Relaxed surfaces of Ta2S3 (P21/m)

Miller indices refer to the conventional cell with roughly a = 6.3 Å, b = 3.3 Å, c = 8.9 Å, beta = 103.0°. A slab's termination, or an adsorbate's site, needn't be the most stable one. Unless it was free, the lattice is the bulk crystal's, which may come from another functional.

A (10-1) slab with H added as an adsorbate (HS24Ta16), relaxed in RPBE with the first 22 atoms held:
41
Lattice="6.6352 0 0 0 9.7443 0 0 0 24.145" pbc="T T F"
S 0.829 0.621 6.263
S 4.147 0.621 6.263
S 2.488 7.206 6.271
S 5.806 7.206 6.271
S 2.488 3.631 6.712
S 5.806 3.631 6.712
Ta 0.829 5.425 7.059
Ta 4.147 5.425 7.059
Ta 0.829 8.498 7.826
Ta 4.147 8.498 7.826
Ta 2.488 1.313 7.965
Ta 5.806 1.313 7.965
Ta 2.488 4.402 9.126
Ta 5.806 4.402 9.126
S 0.829 6.237 9.337
S 4.147 6.237 9.337
S 2.488 9.176 9.485
S 5.806 9.176 9.485
S 0.829 2.48 9.682
S 4.147 2.48 9.682
S 2.488 4.461 11.963
S 5.806 4.461 11.963
S 0.841 7.522 12.202
S 4.136 7.522 12.202
S 5.806 0.714 12.345
S 2.488 0.741 12.366
Ta 0.817 2.561 12.536
Ta 4.16 2.561 12.537
Ta 0.671 5.622 13.702
Ta 4.306 5.623 13.702
Ta 5.806 8.199 13.851
Ta 2.488 8.269 13.861
Ta 5.806 1.521 14.622
Ta 2.488 1.548 14.759
S 0.802 3.347 14.918
S 4.175 3.348 14.918
S 2.488 6.315 15.278
S 0.805 9.464 15.411
S 4.172 9.464 15.41
S 5.806 6.405 15.476
H 2.489 1.704 16.559

A (10-1) slab with OH added as an adsorbate (HOS24Ta16), relaxed in RPBE with the first 22 atoms held:
42
Lattice="6.6352 0 0 0 9.7443 0 0 0 24.145" pbc="T T F"
S 0.829 0.621 6.263
S 4.147 0.621 6.263
S 2.488 7.206 6.271
S 5.806 7.206 6.271
S 2.488 3.631 6.712
S 5.806 3.631 6.712
Ta 0.829 5.425 7.059
Ta 4.147 5.425 7.059
Ta 0.829 8.498 7.826
Ta 4.147 8.498 7.826
Ta 2.488 1.313 7.965
Ta 5.806 1.313 7.965
Ta 2.488 4.402 9.126
Ta 5.806 4.402 9.126
S 0.829 6.237 9.337
S 4.147 6.237 9.337
S 2.488 9.176 9.485
S 5.806 9.176 9.485
S 0.829 2.48 9.682
S 4.147 2.48 9.682
S 2.488 4.461 11.963
S 5.806 4.461 11.963
S 0.844 7.527 12.174
S 4.132 7.529 12.173
S 5.806 0.706 12.338
S 2.488 0.757 12.499
Ta 0.781 2.562 12.536
Ta 4.196 2.562 12.534
Ta 0.689 5.631 13.677
Ta 4.286 5.632 13.676
Ta 5.805 8.184 13.831
Ta 2.488 8.263 13.847
Ta 5.804 1.523 14.619
Ta 2.488 1.534 14.911
S 0.797 3.369 14.89
S 4.178 3.37 14.888
S 2.488 6.305 15.28
S 0.776 9.412 15.391
S 4.199 9.413 15.39
S 5.806 6.386 15.456
O 2.49 1.672 16.886
H 2.511 0.892 17.461
